Relaxed structures from a DFT study of the reaction MoO2Cl2 → MoOCl2* + O* (dissociative adsorption) on bare Pt(111)

They can include metastable forms and reference structures, such as a clean host or a free molecule. Learned potentials proposed many of the starting structures, and made any amorphous part.

A slab (Pt64), relaxed in r2SCAN+rVV10 with the first 32 atoms held:
64
Lattice="11.1024 0 0 -5.5512 9.615 0 0 0 22.5" pbc="T T F"
Pt 0 1.603 6
Pt 2.776 1.603 6
Pt 5.551 1.603 6
Pt 8.327 1.603 6
Pt -1.388 4.006 6
Pt 1.388 4.006 6
Pt 4.163 4.006 6
Pt 6.939 4.006 6
Pt -2.776 6.41 6
Pt 0 6.41 6
Pt 2.776 6.41 6
Pt 5.551 6.41 6
Pt -4.163 8.814 6
Pt -1.388 8.814 6
Pt 1.388 8.814 6
Pt 4.163 8.814 6
Pt 1.388 0.801 8.266
Pt 4.163 0.801 8.266
Pt 6.939 0.801 8.266
Pt 9.715 0.801 8.266
Pt 0 3.205 8.266
Pt 2.776 3.205 8.266
Pt 5.551 3.205 8.266
Pt 8.327 3.205 8.266
Pt -1.388 5.609 8.266
Pt 1.388 5.609 8.266
Pt 4.163 5.609 8.266
Pt 6.939 5.609 8.266
Pt -2.776 8.012 8.266
Pt 0 8.012 8.266
Pt 2.776 8.012 8.266
Pt 5.551 8.012 8.266
Pt 0 0 10.51
Pt 2.776 0 10.51
Pt 5.551 0 10.509
Pt 8.327 0 10.509
Pt -1.388 2.404 10.509
Pt 1.388 2.404 10.509
Pt 4.163 2.404 10.509
Pt 6.939 2.403 10.509
Pt -2.775 4.807 10.509
Pt 0 4.807 10.509
Pt 2.775 4.807 10.509
Pt 5.551 4.807 10.51
Pt -4.163 7.211 10.509
Pt -1.388 7.211 10.51
Pt 1.388 7.211 10.509
Pt 4.163 7.211 10.509
Pt 0 1.602 12.789
Pt 2.775 1.602 12.789
Pt 5.552 1.602 12.789
Pt 8.327 1.602 12.789
Pt -1.388 4.006 12.789
Pt 1.388 4.005 12.789
Pt 4.164 4.005 12.789
Pt 6.94 4.005 12.789
Pt -2.775 6.409 12.789
Pt 0 6.409 12.789
Pt 2.776 6.409 12.789
Pt 5.551 6.409 12.789
Pt -4.163 8.813 12.789
Pt -1.387 8.813 12.789
Pt 1.388 8.813 12.789
Pt 4.163 8.813 12.789

A slab (Cl2MoO2Pt64), relaxed in r2SCAN+rVV10 with the first 32 atoms held:
69
Lattice="11.1024 0 0 -5.5512 9.615 0 0 0 22.5" pbc="T T F"
Pt 0 1.603 6
Pt 2.776 1.603 6
Pt 5.551 1.603 6
Pt 8.327 1.603 6
Pt -1.388 4.006 6
Pt 1.388 4.006 6
Pt 4.163 4.006 6
Pt 6.939 4.006 6
Pt -2.776 6.41 6
Pt 0 6.41 6
Pt 2.776 6.41 6
Pt 5.551 6.41 6
Pt -4.163 8.814 6
Pt -1.388 8.814 6
Pt 1.388 8.814 6
Pt 4.163 8.814 6
Pt 1.388 0.801 8.266
Pt 4.163 0.801 8.266
Pt 6.939 0.801 8.266
Pt 9.715 0.801 8.266
Pt 0 3.205 8.266
Pt 2.776 3.205 8.266
Pt 5.551 3.205 8.266
Pt 8.327 3.205 8.266
Pt -1.388 5.609 8.266
Pt 1.388 5.609 8.266
Pt 4.163 5.609 8.266
Pt 6.939 5.609 8.266
Pt -2.776 8.012 8.266
Pt 0 8.012 8.266
Pt 2.776 8.012 8.266
Pt 5.551 8.012 8.266
Pt -0.008 0.022 10.521
Pt 2.772 0.013 10.502
Pt 5.552 0.01 10.498
Pt 8.326 0.038 10.525
Pt 1.361 2.407 10.544
Pt 4.16 2.418 10.499
Pt 6.948 2.416 10.538
Pt -0.019 4.816 10.51
Pt 2.775 4.822 10.485
Pt 5.576 4.805 10.54
Pt 8.325 4.808 10.55
Pt -1.389 7.225 10.496
Pt 1.395 7.23 10.495
Pt 4.161 7.225 10.491
Pt 6.93 7.221 10.495
Pt -1.394 2.429 10.575
Pt 2.789 1.624 12.789
Pt 5.51 1.603 12.774
Pt 4.113 4.038 12.79
Pt 1.419 4.062 12.773
Pt 6.843 4.075 12.849
Pt 2.765 6.439 12.797
Pt -2.787 6.484 12.77
Pt 0.014 6.48 12.772
Pt 5.52 6.464 12.796
Pt -4.159 8.822 12.779
Pt -1.394 8.846 12.793
Pt 1.374 8.825 12.796
Pt 4.141 8.795 12.778
Pt 0.03 1.604 12.864
Pt 8.295 1.558 12.882
Pt -1.344 4.097 12.869
O 6.934 3.664 14.905
Mo 8.373 2.655 15.101
Cl -0.273 1.439 15.172
Cl -1.289 4.516 15.365
O 8.052 1.627 16.385

A slab (Cl2MoO2Pt64), relaxed in r2SCAN+rVV10 with the first 32 atoms held:
69
Lattice="11.1024 0 0 -5.5512 9.615 0 0 0 22.5" pbc="T T F"
Pt 0 1.603 6
Pt 2.776 1.603 6
Pt 5.551 1.603 6
Pt 8.327 1.603 6
Pt -1.388 4.006 6
Pt 1.388 4.006 6
Pt 4.163 4.006 6
Pt 6.939 4.006 6
Pt -2.776 6.41 6
Pt 0 6.41 6
Pt 2.776 6.41 6
Pt 5.551 6.41 6
Pt -4.163 8.814 6
Pt -1.388 8.814 6
Pt 1.388 8.814 6
Pt 4.163 8.814 6
Pt 1.388 0.801 8.266
Pt 4.163 0.801 8.266
Pt 6.939 0.801 8.266
Pt 9.715 0.801 8.266
Pt 0 3.205 8.266
Pt 2.776 3.205 8.266
Pt 5.551 3.205 8.266
Pt 8.327 3.205 8.266
Pt -1.388 5.609 8.266
Pt 1.388 5.609 8.266
Pt 4.163 5.609 8.266
Pt 6.939 5.609 8.266
Pt -2.776 8.012 8.266
Pt 0 8.012 8.266
Pt 2.776 8.012 8.266
Pt 5.551 8.012 8.266
Pt 1.38 2.388 10.499
Pt 4.151 2.402 10.511
Pt 6.932 2.418 10.549
Pt 9.708 2.389 10.504
Pt -0.004 4.797 10.494
Pt 8.31 4.793 10.518
Pt -1.395 7.195 10.488
Pt 1.404 7.182 10.529
Pt 4.167 7.185 10.537
Pt 6.912 7.186 10.52
Pt -2.781 9.591 10.496
Pt -0.006 9.598 10.484
Pt 2.768 9.598 10.496
Pt 5.547 9.598 10.5
Pt 2.781 4.799 10.565
Pt 5.532 4.789 10.568
Pt 2.731 1.525 12.778
Pt 5.529 1.51 12.774
Pt 8.333 1.538 12.794
Pt -0.019 1.559 12.798
Pt 1.326 3.945 12.783
Pt -1.381 3.968 12.778
Pt -2.763 6.409 12.768
Pt -0.042 6.374 12.784
Pt -4.167 8.791 12.799
Pt -1.403 8.776 12.794
Pt 1.355 8.793 12.778
Pt 4.155 8.816 12.777
Pt 4.091 3.899 12.872
Pt 6.966 3.9 12.853
Pt 2.729 6.405 12.865
Pt 5.565 6.438 12.876
O 6.942 4.357 14.899
Mo 5.497 5.362 15.101
Cl 3.034 6.56 15.175
Cl 4.063 3.499 15.377
O 5.824 6.381 16.389

A slab (Cl2MoO2Pt64), relaxed in r2SCAN+rVV10 with the first 32 atoms held:
69
Lattice="11.1024 0 0 -5.5512 9.615 0 0 0 22.5" pbc="T T F"
Pt 0 1.603 6
Pt 2.776 1.603 6
Pt 5.551 1.603 6
Pt 8.327 1.603 6
Pt -1.388 4.006 6
Pt 1.388 4.006 6
Pt 4.163 4.006 6
Pt 6.939 4.006 6
Pt -2.776 6.41 6
Pt 0 6.41 6
Pt 2.776 6.41 6
Pt 5.551 6.41 6
Pt -4.163 8.814 6
Pt -1.388 8.814 6
Pt 1.388 8.814 6
Pt 4.163 8.814 6
Pt 1.388 0.801 8.266
Pt 4.163 0.801 8.266
Pt 6.939 0.801 8.266
Pt 9.715 0.801 8.266
Pt 0 3.205 8.266
Pt 2.776 3.205 8.266
Pt 5.551 3.205 8.266
Pt 8.327 3.205 8.266
Pt -1.388 5.609 8.266
Pt 1.388 5.609 8.266
Pt 4.163 5.609 8.266
Pt 6.939 5.609 8.266
Pt -2.776 8.012 8.266
Pt 0 8.012 8.266
Pt 2.776 8.012 8.266
Pt 5.551 8.012 8.266
Pt -1.374 2.393 10.494
Pt 1.409 2.398 10.501
Pt 4.189 2.395 10.498
Pt 6.962 2.426 10.532
Pt -2.768 4.805 10.547
Pt 0.022 4.805 10.5
Pt 2.796 4.805 10.498
Pt 5.578 4.81 10.53
Pt -1.391 7.182 10.537
Pt 1.415 7.208 10.498
Pt 4.209 7.191 10.529
Pt -5.527 9.603 10.517
Pt -2.767 9.592 10.54
Pt 0.025 9.604 10.486
Pt 2.796 9.604 10.493
Pt -4.141 7.203 10.566
Pt 5.582 1.547 12.789
Pt 0.037 1.612 12.778
Pt 2.831 1.611 12.783
Pt 8.389 1.552 12.793
Pt 6.977 3.882 12.84
Pt -1.299 3.968 12.767
Pt 1.442 3.99 12.797
Pt 4.174 3.978 12.774
Pt 0.112 6.393 12.794
Pt 2.803 6.396 12.802
Pt -1.286 8.833 12.784
Pt 1.441 8.796 12.804
Pt 4.167 8.81 12.78
Pt -2.593 6.435 12.856
Pt 5.508 6.419 12.867
Pt -4.122 8.849 12.851
O 6.743 4.073 14.958
Mo 6.705 5.821 14.968
O -2.704 6.269 14.971
Cl -4.391 8.807 15.145
Cl 5.464 6.196 16.817

A slab (Cl2MoO2Pt64), relaxed in r2SCAN+rVV10 with the first 32 atoms held:
69
Lattice="11.1024 0 0 -5.5512 9.615 0 0 0 22.5" pbc="T T F"
Pt 0 1.602 6
Pt 2.776 1.602 6
Pt 5.551 1.602 6
Pt 8.327 1.602 6
Pt -1.388 4.006 6
Pt 1.388 4.006 6
Pt 4.163 4.006 6
Pt 6.939 4.006 6
Pt -2.776 6.41 6
Pt 0 6.41 6
Pt 2.776 6.41 6
Pt 5.551 6.41 6
Pt -4.163 8.814 6
Pt -1.388 8.814 6
Pt 1.388 8.814 6
Pt 4.163 8.814 6
Pt 1.388 0.801 8.266
Pt 4.163 0.801 8.266
Pt 6.939 0.801 8.266
Pt 9.715 0.801 8.266
Pt 0 3.205 8.266
Pt 2.776 3.205 8.266
Pt 5.551 3.205 8.266
Pt 8.327 3.205 8.266
Pt -1.388 5.609 8.266
Pt 1.388 5.609 8.266
Pt 4.163 5.609 8.266
Pt 6.939 5.609 8.266
Pt -2.776 8.012 8.266
Pt 0 8.012 8.266
Pt 2.776 8.012 8.266
Pt 5.551 8.012 8.266
Pt 1.378 2.394 10.501
Pt 4.159 2.391 10.495
Pt 6.928 2.427 10.541
Pt 9.702 2.393 10.498
Pt -0.01 4.804 10.497
Pt 2.764 4.8 10.497
Pt 8.31 4.809 10.538
Pt -1.421 7.192 10.524
Pt 1.368 7.209 10.495
Pt 4.164 7.19 10.51
Pt -2.791 9.596 10.52
Pt -0.011 9.606 10.491
Pt 2.763 9.607 10.485
Pt 5.56 9.59 10.543
Pt 5.55 4.806 10.55
Pt 6.919 7.194 10.574
Pt 5.518 1.548 12.795
Pt 8.323 1.542 12.789
Pt -0.027 1.603 12.787
Pt 2.764 1.601 12.777
Pt -1.368 3.969 12.773
Pt 1.362 3.984 12.792
Pt 4.103 3.959 12.77
Pt -0.005 6.392 12.795
Pt 2.707 6.386 12.772
Pt -1.363 8.803 12.777
Pt 1.366 8.789 12.797
Pt 4.099 8.812 12.773
Pt 6.926 3.889 12.851
Pt -2.723 6.402 12.88
Pt 5.448 6.402 12.87
Pt -4.182 8.837 12.863
O 7.24 4.178 14.901
Mo 7.394 5.928 15.103
Cl -3.893 8.655 15.173
Cl 5.062 6.244 15.366
O -2.66 6.155 16.391

A slab (Cl2MoO2Pt64), relaxed in r2SCAN+rVV10 with the first 32 atoms held:
69
Lattice="11.1024 0 0 -5.5512 9.615 0 0 0 22.5" pbc="T T F"
Pt 0 1.603 6
Pt 2.776 1.603 6
Pt 5.551 1.603 6
Pt 8.327 1.603 6
Pt -1.388 4.006 6
Pt 1.388 4.006 6
Pt 4.163 4.006 6
Pt 6.939 4.006 6
Pt -2.776 6.41 6
Pt 0 6.41 6
Pt 2.776 6.41 6
Pt 5.551 6.41 6
Pt -4.163 8.814 6
Pt -1.388 8.814 6
Pt 1.388 8.814 6
Pt 4.163 8.814 6
Pt 1.388 0.801 8.266
Pt 4.163 0.801 8.266
Pt 6.939 0.801 8.266
Pt 9.715 0.801 8.266
Pt 0 3.205 8.266
Pt 2.776 3.205 8.266
Pt 5.551 3.205 8.266
Pt 8.327 3.205 8.266
Pt -1.388 5.609 8.266
Pt 1.388 5.609 8.266
Pt 4.163 5.609 8.266
Pt 6.939 5.609 8.266
Pt -2.776 8.012 8.266
Pt 0 8.012 8.266
Pt 2.776 8.012 8.266
Pt 5.551 8.012 8.266
Pt 1.391 2.396 10.502
Pt 4.164 2.397 10.498
Pt 6.932 2.398 10.518
Pt 9.712 2.4 10.524
Pt -0.02 4.791 10.522
Pt 2.776 4.801 10.497
Pt 8.322 4.793 10.535
Pt -1.391 7.205 10.503
Pt 1.385 7.21 10.496
Pt 4.164 7.21 10.515
Pt 6.935 7.204 10.522
Pt -2.803 9.591 10.547
Pt -0.003 9.612 10.498
Pt 5.552 9.605 10.52
Pt 8.353 0.01 10.566
Pt 5.567 4.825 10.554
Pt 0.021 1.612 12.778
Pt 2.791 1.616 12.8
Pt 5.522 1.569 12.808
Pt 1.382 3.996 12.794
Pt 4.144 3.964 12.793
Pt 5.551 6.286 12.837
Pt -2.745 6.392 12.786
Pt -0.005 6.385 12.791
Pt 2.739 6.379 12.764
Pt -1.357 8.796 12.8
Pt 1.352 8.802 12.791
Pt -4.07 8.852 12.848
Pt 4.066 8.858 12.84
Pt 8.301 1.622 12.87
Pt -1.371 3.985 12.879
Pt 6.922 3.954 12.88
O 5.545 7.999 13.927
Mo 8.326 3.263 15.023
O 8.313 1.749 15.733
Cl -1.01 4.317 15.988
Cl 6.615 4.372 16.015

A slab (Cl2MoO2Pt64), relaxed in r2SCAN+rVV10 with the first 32 atoms held:
69
Lattice="11.1024 0 0 -5.5512 9.615 0 0 0 22.5" pbc="T T F"
Pt 0 1.603 6
Pt 2.776 1.603 6
Pt 5.551 1.603 6
Pt 8.327 1.603 6
Pt -1.388 4.006 6
Pt 1.388 4.006 6
Pt 4.163 4.006 6
Pt 6.939 4.006 6
Pt -2.776 6.41 6
Pt 0 6.41 6
Pt 2.776 6.41 6
Pt 5.551 6.41 6
Pt -4.163 8.814 6
Pt -1.388 8.814 6
Pt 1.388 8.814 6
Pt 4.163 8.814 6
Pt 1.388 0.801 8.266
Pt 4.163 0.801 8.266
Pt 6.939 0.801 8.266
Pt 9.715 0.801 8.266
Pt 0 3.205 8.266
Pt 2.776 3.205 8.266
Pt 5.551 3.205 8.266
Pt 8.327 3.205 8.266
Pt -1.388 5.609 8.266
Pt 1.388 5.609 8.266
Pt 4.163 5.609 8.266
Pt 6.939 5.609 8.266
Pt -2.776 8.012 8.266
Pt 0 8.012 8.266
Pt 2.776 8.012 8.266
Pt 5.551 8.012 8.266
Pt 5.545 0.009 10.498
Pt -1.398 2.424 10.516
Pt 1.384 2.408 10.504
Pt 4.16 2.406 10.5
Pt 6.929 2.404 10.499
Pt -0.009 4.813 10.536
Pt 2.77 4.809 10.504
Pt 5.543 4.84 10.542
Pt 8.319 4.807 10.522
Pt -4.148 7.202 10.542
Pt -1.391 7.219 10.522
Pt 1.366 7.21 10.516
Pt 4.164 7.216 10.514
Pt -2.807 9.605 10.542
Pt 2.797 9.602 10.538
Pt 5.548 9.612 10.514
Pt -0.016 1.65 12.768
Pt 2.781 1.637 12.799
Pt 5.538 1.609 12.809
Pt 8.291 1.632 12.795
Pt 1.387 4.006 12.809
Pt 4.136 3.984 12.798
Pt 6.912 3.968 12.803
Pt 5.539 6.306 12.837
Pt -2.743 6.391 12.837
Pt 2.726 6.401 12.768
Pt 1.344 8.829 12.795
Pt -4.079 8.875 12.838
Pt -1.369 8.855 12.803
Pt 4.057 8.875 12.837
Pt -1.412 3.998 12.874
Pt -0.005 6.435 12.872
O 5.539 8.019 13.92
Mo -1.254 5.535 15.008
O -2.594 6.307 15.65
Cl -1.197 3.505 16.019
Cl 0.533 6.507 16.012

A slab (Cl2MoO2Pt64), relaxed in r2SCAN+rVV10 with the first 32 atoms held:
69
Lattice="11.1024 0 0 -5.5512 9.615 0 0 0 22.5" pbc="T T F"
Pt 0 1.603 6
Pt 2.776 1.603 6
Pt 5.551 1.603 6
Pt 8.327 1.603 6
Pt -1.388 4.006 6
Pt 1.388 4.006 6
Pt 4.163 4.006 6
Pt 6.939 4.006 6
Pt -2.776 6.41 6
Pt 0 6.41 6
Pt 2.776 6.41 6
Pt 5.551 6.41 6
Pt -4.163 8.814 6
Pt -1.388 8.814 6
Pt 1.388 8.814 6
Pt 4.163 8.814 6
Pt 1.388 0.801 8.266
Pt 4.163 0.801 8.266
Pt 6.939 0.801 8.266
Pt 9.715 0.801 8.266
Pt 0 3.205 8.266
Pt 2.776 3.205 8.266
Pt 5.551 3.205 8.266
Pt 8.327 3.205 8.266
Pt -1.388 5.609 8.266
Pt 1.388 5.609 8.266
Pt 4.163 5.609 8.266
Pt 6.939 5.609 8.266
Pt -2.776 8.012 8.266
Pt 0 8.012 8.266
Pt 2.776 8.012 8.266
Pt 5.551 8.012 8.266
Pt 5.546 0.002 10.498
Pt 1.383 2.4 10.504
Pt 4.161 2.4 10.499
Pt 6.931 2.402 10.52
Pt 9.702 2.398 10.52
Pt -0.008 4.804 10.499
Pt 2.781 4.806 10.498
Pt 8.314 4.801 10.521
Pt -1.394 7.211 10.504
Pt 1.388 7.218 10.498
Pt 4.167 7.214 10.521
Pt 6.932 7.211 10.525
Pt -2.807 9.598 10.548
Pt 5.546 9.61 10.525
Pt 8.348 0.006 10.565
Pt 5.567 4.824 10.568
Pt -0.004 1.633 12.786
Pt 2.776 1.624 12.802
Pt 5.508 1.58 12.799
Pt -1.374 4.017 12.805
Pt 1.37 4.008 12.79
Pt 4.127 3.971 12.798
Pt 5.544 6.287 12.847
Pt -2.752 6.398 12.785
Pt -0.01 6.399 12.79
Pt 2.734 6.389 12.767
Pt -1.371 8.808 12.802
Pt 1.339 8.806 12.797
Pt -4.083 8.863 12.849
Pt 4.051 8.874 12.848
Pt 8.286 1.618 12.892
Pt 6.926 3.969 12.9
O 5.534 8.006 13.928
Mo 7.991 3.05 15.057
Cl -1.194 2.078 15.812
O 6.695 2.307 15.791
Cl -2.915 5.178 15.838

A slab (Cl2MoO2Pt64), relaxed in r2SCAN+rVV10 with the first 32 atoms held:
69
Lattice="11.1024 0 0 -5.5512 9.615 0 0 0 22.5" pbc="T T F"
Pt 0 1.602 6
Pt 2.776 1.602 6
Pt 5.551 1.602 6
Pt 8.327 1.602 6
Pt -1.388 4.006 6
Pt 1.388 4.006 6
Pt 4.163 4.006 6
Pt 6.939 4.006 6
Pt -2.776 6.41 6
Pt 0 6.41 6
Pt 2.776 6.41 6
Pt 5.551 6.41 6
Pt -4.163 8.814 6
Pt -1.388 8.814 6
Pt 1.388 8.814 6
Pt 4.163 8.814 6
Pt 1.388 0.801 8.266
Pt 4.163 0.801 8.266
Pt 6.939 0.801 8.266
Pt 9.715 0.801 8.266
Pt 0 3.205 8.266
Pt 2.776 3.205 8.266
Pt 5.551 3.205 8.266
Pt 8.327 3.205 8.266
Pt -1.388 5.609 8.266
Pt 1.388 5.609 8.266
Pt 4.163 5.609 8.266
Pt 6.939 5.609 8.266
Pt -2.776 8.012 8.266
Pt 0 8.012 8.266
Pt 2.776 8.012 8.266
Pt 5.551 8.012 8.266
Pt 5.553 0.03 10.534
Pt -1.39 2.409 10.499
Pt 1.391 2.405 10.502
Pt 4.173 2.406 10.514
Pt 6.937 2.415 10.514
Pt 0 4.812 10.498
Pt 2.801 4.791 10.539
Pt 5.55 4.817 10.545
Pt -1.406 7.2 10.522
Pt 1.38 7.214 10.485
Pt 4.184 7.198 10.526
Pt -5.545 9.613 10.506
Pt -2.775 9.608 10.502
Pt 2.778 9.61 10.494
Pt 8.301 4.804 10.566
Pt 6.931 7.198 10.555
Pt 5.558 1.49 12.842
Pt 0.007 1.608 12.795
Pt 2.755 1.593 12.771
Pt 8.364 1.589 12.771
Pt -1.334 3.99 12.796
Pt 1.359 4.014 12.796
Pt 7.035 4.032 12.837
Pt 4.058 4.052 12.834
Pt 0.024 6.415 12.808
Pt 2.739 6.437 12.772
Pt -1.37 8.807 12.792
Pt 1.416 8.791 12.793
Pt 4.165 8.838 12.779
Pt -4.163 8.865 12.818
Pt -2.678 6.453 12.874
Pt 5.568 6.46 12.919
O 5.535 3.194 13.931
Mo -3.723 6.455 15.05
Cl 5.115 6.509 15.482
O 7.934 5.073 15.79
Cl -2.875 8.254 16.093
